Relaxed structures from a DFT study of these cases:
- an As dangling bond (backed by two Ga and one In) with O in place of the As near the interface of Al2O3 on In0.5Ga0.5As(110)
- an As dangling bond (backed by two Ga and one In) near the interface of Al2O3 on In0.5Ga0.5As(110)

They can include metastable forms and reference structures, such as a clean host or a free molecule. Learned potentials proposed many of the starting structures, and made any amorphous part.

A periodic cell (Al60As53Ga30H3In24O91, charge +1, net moment 1 μB), relaxed in HSE06:
261
Lattice="11.849 0 0 0 12.4576 0 0.4713 -0.3127 30.4117" pbc="T T T"
As 1.619 4.121 0.179
As 1.608 8.222 0.215
As 7.353 8.266 0.189
As 1.609 12.426 0.336
As 7.809 4.146 0.438
Ga 3.073 6.178 0.511
Ga 9.069 1.917 0.655
Ga 8.895 6.462 0.667
Ga 8.941 10.037 0.723
As 7.74 12.287 0.835
Ga 2.719 2.086 0.913
Ga 2.701 10.289 0.876
H 8.556 12.296 2.114
In 0.2 4.117 2.388
In 6.101 4.147 2.506
In 0.257 8.206 2.461
In 6.048 8.195 2.475
In 0.145 12.348 2.519
As 4.426 6.148 2.601
As 10.422 6.189 2.578
As 4.395 10.239 2.649
As 10.468 2.02 2.66
As 4.442 2.1 2.652
As 10.434 10.229 2.659
In 5.828 12.382 2.702
As 1.667 4.089 4.607
As 7.632 4.074 4.642
Ga 9.006 6.157 4.646
As 1.718 8.189 4.644
As 7.601 8.211 4.608
Ga 3.041 2.024 4.721
Ga 8.974 1.987 4.677
Ga 3.107 6.123 4.68
Ga 3.048 10.279 4.731
Ga 8.967 10.282 4.669
As 1.7 12.37 4.654
As 7.574 12.369 4.687
In 6.038 4.048 6.739
In 11.926 4.05 6.691
As 10.338 6.127 6.736
In 6.024 8.192 6.709
In 11.929 8.201 6.682
As 10.341 10.286 6.729
In 11.939 12.362 6.718
As 4.417 1.987 6.789
As 10.333 1.969 6.764
As 4.435 6.113 6.76
As 4.436 10.276 6.776
In 6.012 12.368 6.79
Ga 3.018 1.976 8.844
As 1.641 4.037 8.809
Ga 3.027 6.107 8.793
Ga 8.973 6.114 8.811
As 1.662 8.189 8.776
As 7.612 8.192 8.803
Ga 3.032 10.262 8.815
Ga 8.975 10.276 8.793
As 1.666 12.345 8.818
Ga 8.973 1.963 8.854
As 7.607 4.034 8.852
As 7.602 12.349 8.87
As 4.414 6.084 10.841
In 5.963 -0.113 10.917
In 11.944 -0.111 10.912
As 4.385 1.96 10.934
In 6.002 4.008 10.932
In 11.922 4.013 10.914
As 10.333 6.096 10.893
In 6 8.159 10.868
In 11.922 8.184 10.852
As 4.414 10.238 10.874
As 10.326 10.27 10.866
As 10.313 1.942 10.972
Ga 8.848 10.245 12.848
Ga 8.922 6.033 12.927
Ga 3.073 6.09 12.895
As 1.681 8.154 12.916
Ga 3.072 10.23 12.942
As 1.756 -0.118 12.973
Ga 8.876 1.924 13.021
As 1.69 4.021 12.994
As 7.555 8.123 12.974
As 7.495 -0.134 13.05
Ga 3.118 1.999 13.071
As 7.522 4.002 13.081
In 11.771 8.089 14.85
As 10.267 10.198 14.814
In 11.885 12.231 14.911
As 10.254 5.971 14.994
As 4.334 6.087 15.008
As 4.421 10.231 15.038
As 10.404 1.907 15.059
In 11.974 4.01 15.088
In 5.959 8.136 15.069
In 5.973 -0.083 15.23
As 4.512 2.107 15.237
In 6.176 4.195 15.372
Ga 2.534 6.356 16.681
Ga 2.717 9.934 16.785
O 7.537 4.511 16.87
Ga 8.986 10.051 16.884
Ga 2.823 1.982 17.039
Ga 8.741 5.846 16.955
As 1.683 12.244 16.964
As 7.9 -0.148 17.138
As 1.035 8.196 17.117
As 7.532 8.024 17.189
Ga 9.868 1.471 17.419
As 1.437 4.161 17.351
H 3.484 9.515 18.212
O 3.549 6.68 18.257
O 10.373 9.971 18.276
O 10.696 2.783 18.495
O 9.821 5.435 18.788
O 3.423 1.488 18.901
O 10.579 0.459 18.953
Al 11.25 4.42 19.047
O 5.002 4.127 19.083
Al 11.072 11.3 19.184
Al 2.156 0.159 19.31
Al 3.849 5.389 19.387
Al 3.884 8.018 19.379
Al 7.077 8.501 19.627
O 5.281 9.133 19.571
Al 9.78 9.124 19.738
O 8.103 9.929 19.684
O 8.802 7.694 19.843
O 0.856 11.195 19.76
Al 11.208 1.839 19.994
Al 4.04 2.764 19.961
O 6.333 11.678 19.988
O 2.819 4.174 20.2
Al 8.986 6.052 20.217
O 3.28 11.306 20.201
O 1.136 1.387 20.265
Al 6.242 4.089 20.347
O 2.32 8.399 20.309
O 5.984 2.365 20.375
O 0.705 5.755 20.398
O 4.59 6.662 20.395
Al 4.954 10.689 20.35
O 7.341 5.442 20.5
Al 1.971 10.127 20.544
O 10.975 3.624 20.722
O 11.316 8.586 20.666
O 10.13 10.791 20.741
Al 6.362 0.751 20.766
Al 8.162 11.243 20.781
Al 0.826 7.439 20.875
O 8.102 0.581 21.077
O 6.762 8.003 21.397
Al 1.673 4.677 21.453
Al 5.925 6.407 21.548
O 3.584 2.198 21.641
O 10.69 1.194 21.653
Al 1.897 1.839 21.788
O 5.403 4.588 21.837
O 9.846 5.969 21.829
Al 11.237 9.986 21.968
O 5.273 0.455 22.055
O 1.245 10.003 22.149
O 5.041 10.251 22.1
Al 9.046 1.455 22.232
Al 10.243 4.251 22.22
O 7.795 10.548 22.396
O 1.166 3.252 22.487
O 8.785 3.183 22.596
Al 6.504 9.3 22.555
O 2.63 5.493 22.688
O 0.592 7.131 22.691
O 1.448 0.549 22.941
Al 11.505 0.456 23.043
Al 4.845 2.019 22.98
Al 10.654 7.192 22.977
O 5.192 6.652 23.123
O 10.451 8.923 23.163
Al 4.785 11.658 23.237
Al 4.326 5.083 23.295
O 11.077 11.279 23.282
O 8.976 0.481 23.701
O 11.168 4.439 23.693
Al 1.994 9.708 23.723
O 2.913 8.226 23.822
O 6.476 2.009 23.864
Al 1.98 6.669 23.895
O 4.303 3.468 24.011
Al 7.982 11.444 23.969
O 4.111 0.779 24.126
Al 7.626 3.339 24.102
O 3.234 10.944 24.126
O 6.165 8.767 24.173
O 6.281 11.737 24.177
O 11.207 1.613 24.328
Al 0.498 3.048 24.271
Al 4.548 7.687 24.381
Al 2.373 0.612 24.473
O 6.957 4.792 24.635
O 10.145 6.75 24.598
Al 10.742 10.076 24.586
O 2.091 2.289 24.926
O 3.618 6.065 24.879
O 0.718 9.727 24.903
O 8.895 10.317 24.944
Al 9.545 1.329 25.214
Al 11.261 5.383 25.243
Al 6.02 0.705 25.269
O 8.848 2.957 25.337
O 0.929 6.443 25.374
Al 3.718 2.85 25.552
O 12.114 3.883 25.831
O 7.744 0.498 25.933
Al 6.575 8.535 25.892
O 2.076 -0.145 26.024
Al 3.346 11.083 25.971
O 7.549 7.043 26.058
Al 9.298 7.067 26.137
O 4.841 8.204 26.1
O 5.019 1.841 26.314
Al 6.873 5.344 26.269
O 4.957 11.522 26.285
O 10.796 10.351 26.359
Al 3.798 5.659 26.615
O 3.007 4.035 26.713
O 10.226 5.687 26.738
O 2.542 9.759 26.805
Al 0.673 9.985 26.761
Al 9.01 10.132 26.772
O 10.12 1.456 26.86
O 7.16 9.855 26.898
O 5.389 5.471 27.042
Al 9.006 3.088 27.142
Al 1.201 6.857 27.126
Al 1.337 3.708 27.23
O 9.473 8.404 27.266
O 2.918 7.009 27.411
O 7.748 4.339 27.468
Al 3.759 8.607 27.484
O 12.172 8.315 27.574
Al 7.943 0.374 27.702
Al 5.782 10.773 27.664
Al 1.774 0.361 27.804
O 0.961 2.016 27.804
O 0.764 5.307 27.93
O 0.516 11.5 27.946
O 9.097 11.503 27.959
Al 4.969 1.24 28.066
O 3.407 0.567 28.245
Al 11.102 1.893 28.238
O 8.067 2.021 28.248
O 6.305 -0.085 28.271
O 10.422 3.545 28.297
Al 10.877 5.247 28.33
O 4.766 9.616 28.44
Al 10.683 8.282 28.61
Al 6.97 3.343 28.835
Al 10.74 11.513 28.778
O 5.449 2.602 28.991
O 10.519 6.634 29.335
O 10.703 0.742 29.492
O 10.586 9.841 29.479
H 4.614 5.87 29.768
